Relaxed point defects in Sr3Ga3Ge2SbO14 (P321)

Each is one defect in a periodic cell, named by the atoms that it adds and removes. Nearby atoms may have rearranged, and its site needn't be the most stable one. Unless it was free, the lattice is the bulk crystal's, which may come from another functional.

One interstitial Li atom (Ga9Ge6LiO42Sb3Sr9, charge +1), loosely relaxed in r2SCAN:
70
Lattice="8.3803 0 -5.1301 -4.1901 7.2575 -5.1301 4.1901 7.2575 5.1301" pbc="T T T"
Ga 5.225 5.468 -7.671
Ga 2.134 7.232 -7.719
Ga 5.067 9.012 -7.738
O 4.732 3.911 -6.776
O 0.999 8.394 -6.786
O 6.629 9.545 -6.714
O 2.828 6.285 -6.301
O 5.596 6.591 -6.274
O 4.058 8.847 -6.178
Sr 6.56 3.134 -5.108
Sr 2.353 4.097 -5.106
Sr 7.772 7.142 -5.071
Sr -0.546 7.228 -5.126
Sb 4.099 7.151 -5.094
Li 5.48 9.401 -5.096
Sr 2.286 10.308 -5.072
Sr 6.695 11.665 -5.128
O 4.213 2.385 -4.149
O -0.057 9.673 -4.072
O 8.245 9.693 -4.137
O 5.588 7.927 -3.984
O 4.009 5.584 -3.929
O -2.639 7.945 -3.942
O 2.841 8.133 -3.919
O 8.239 13.026 -3.912
O 7.261 1.018 -3.792
O 0.567 3.333 -3.479
O 8.894 3.348 -3.484
O -1.607 5.053 -3.478
O 4.885 10.526 -3.515
O 2.614 12.252 -3.468
O 5.218 13.319 -3.531
O 6.787 5.125 -3.443
O 0.977 6.085 -3.448
O 9.397 6.068 -3.423
Ge 4.235 12.026 -2.757
Ge -0.019 4.82 -2.696
Ge 8.364 4.83 -2.66
Ga 5.193 5.458 -2.532
Ga 2.058 7.277 -2.492
Ga 10.492 7.288 -2.538
Ga 5.2 8.928 -2.466
Ge 4.195 2.407 -2.417
Ge 8.319 9.675 -2.402
Ge -0.126 9.693 -2.338
O 2.603 2.2 -1.66
O 4.802 3.891 -1.622
O 0.865 8.407 -1.594
O 9.337 8.426 -1.639
O 6.761 9.39 -1.578
O 0.511 11.198 -1.604
O 5.575 6.728 -1.259
O 3.904 8.835 -1.181
O 1.489 13.886 -1.194
O -0.122 1.665 -1.128
O 2.833 6.306 -1.135
O 11.315 6.447 -1.138
O -0.051 4.829 -0.962
O 4.218 12.037 -1.025
O 8.382 4.812 -0.926
Sb 0.084 0.077 0.015
Sr 2.36 4.109 0.034
Sb 4.129 7.256 0.023
Sr 7.735 7.259 0.005
Sr 2.353 10.382 0.008
O 4.039 5.653 1.179
O 5.614 7.893 1.181
O 2.871 8.215 1.213
Ga 5.231 5.474 2.57
Ga 5.216 9.034 2.566

One interstitial Li atom (Ga9Ge6LiO42Sb3Sr9, charge -1), loosely relaxed in r2SCAN:
70
Lattice="8.3803 0 -5.1301 -4.1901 7.2575 -5.1301 4.1901 7.2575 5.1301" pbc="T T T"
Ga 5.257 5.512 -7.753
Ga 2.117 7.209 -7.757
Ga 5.245 8.836 -7.661
O 5.881 6.968 -6.85
O 4.774 3.998 -6.754
O 0.96 8.328 -6.803
O 6.738 9.588 -6.709
O 2.862 6.211 -6.457
O 4.092 8.787 -6.186
Sr -0.618 7.237 -5.172
Sr 7.892 7.202 -5.22
Sr 6.727 11.65 -5.151
Sr 6.553 3.089 -5.117
Sr 2.364 4.17 -5.123
Sb 4.294 7.006 -5.106
Li 5.465 9.402 -5.106
Sr 2.373 10.177 -5.038
O -2.68 8.143 -4.18
O 4.213 2.42 -4.129
O -0.039 9.659 -4.103
O 8.392 9.823 -4.142
O 5.904 8.044 -3.969
O 8.297 13.042 -4.026
O 7.128 0.968 -3.924
O 3.135 8.154 -3.761
O -1.624 4.903 -3.56
O 5.158 13.346 -3.614
O 0.641 3.364 -3.507
O 4.889 10.558 -3.547
O 2.586 12.225 -3.516
O 8.901 3.28 -3.386
O 6.651 5.002 -3.419
O 9.255 6.077 -3.393
O 0.801 6.199 -3.441
O 3.438 5.47 -3.271
Ge 4.219 12.052 -2.813
Ge -0.053 4.812 -2.735
Ge 8.269 4.765 -2.654
Ga 2.24 7.043 -2.579
Ga 10.424 7.282 -2.565
Ga 5.063 5.346 -2.458
Ga 5.198 8.925 -2.53
Ge 4.186 2.391 -2.393
Ge -0.019 9.666 -2.365
Ge 8.339 9.757 -2.41
O 2.583 2.175 -1.662
O 1.036 8.427 -1.677
O 9.323 8.475 -1.648
O 6.777 9.48 -1.602
O 0.56 11.203 -1.637
O 4.861 3.769 -1.492
O 1.446 13.927 -1.262
O -0.2 1.681 -1.23
O 11.259 6.436 -1.181
O 5.51 6.62 -1.2
O 4.058 8.866 -1.094
O 4.184 12.077 -1.078
O -0.09 4.781 -0.994
O 8.311 4.814 -0.92
O 2.62 6.402 -0.879
Sb 0.029 0.12 -0.061
Sr 7.698 7.263 -0.065
Sr 2.369 10.331 -0.069
Sr 2.326 4.056 0.062
Sb 4.103 7.252 0.059
O 3.965 5.654 1.229
O 5.624 7.847 1.201
O 2.891 8.255 1.272
Ga 5.232 5.478 2.536
Ga 5.205 9.04 2.53

One interstitial Li atom (Ga9Ge6LiO42Sb3Sr9, atomic moments summing to 0.7 μB), relaxed in r2SCAN:
70
Lattice="8.3803 0 -5.1301 -4.1901 7.2575 -5.1301 4.1901 7.2575 5.1301" pbc="T T T"
Ga 5.355 5.244 -7.686
Ga 1.875 7.255 -7.686
Li 4.199 7.253 -7.717
Ga 5.35 9.267 -7.687
O 4.818 3.794 -6.71
O 0.882 8.441 -6.713
O 6.874 9.531 -6.712
O 2.881 6.386 -6.387
O 5.6 6.557 -6.393
O 4.092 8.822 -6.392
Sr 2.409 4.152 -5.2
Sr 7.77 7.263 -5.202
Sr 2.399 10.352 -5.199
Sr 6.596 3.059 -5.053
Sr -0.645 7.275 -5.055
Sb 4.193 7.256 -5.117
Sr 6.628 11.436 -5.052
O 4.173 2.386 -4.134
O -0.013 9.711 -4.134
O 8.424 9.675 -4.135
O 3.976 5.664 -3.951
O 5.681 7.868 -3.955
O 7.063 0.86 -3.868
O -2.782 7.972 -3.87
O 2.926 8.242 -3.948
O 8.3 12.942 -3.867
O 0.682 3.339 -3.525
O 8.973 3.443 -3.539
O -1.502 5.02 -3.541
O 6.756 5.075 -3.498
O 1.019 6.128 -3.498
O 9.344 6.174 -3.528
O 4.797 10.569 -3.5
O 2.555 12.259 -3.527
O 5.107 13.306 -3.54
Ge 0.085 4.817 -2.736
Ge 8.36 4.922 -2.737
Ge 4.133 12.035 -2.738
Ga 5.184 5.487 -2.572
Ga 2.167 7.28 -2.572
Ga 5.224 8.999 -2.576
Ge 4.1 2.449 -2.403
Ge 8.398 9.579 -2.405
Ge 0.074 9.738 -2.403
O 2.524 2.234 -1.614
O 4.751 3.924 -1.645
O 9.373 8.32 -1.617
O 1.028 8.438 -1.647
O 6.795 9.407 -1.648
O 0.677 11.211 -1.615
O -0.246 1.584 -1.216
O 2.904 6.32 -1.193
O 11.322 6.25 -1.212
O 5.645 6.609 -1.196
O 4.022 8.835 -1.198
O 1.499 13.937 -1.217
O -0.006 4.837 -1.005
O 8.388 4.834 -1.005
O 4.192 12.099 -1.006
Sr 2.394 4.189 -0.016
Sr 7.746 7.232 -0.018
Sb 4.192 7.256 0.002
Sr 2.437 10.346 -0.018
O 3.973 5.687 1.211
O 5.661 7.854 1.207
O 2.945 8.232 1.211
Ga 5.219 5.52 2.555
Ga 2.178 7.235 2.555
Ga 5.182 9.012 2.555
Sb 4.193 7.258 5.098
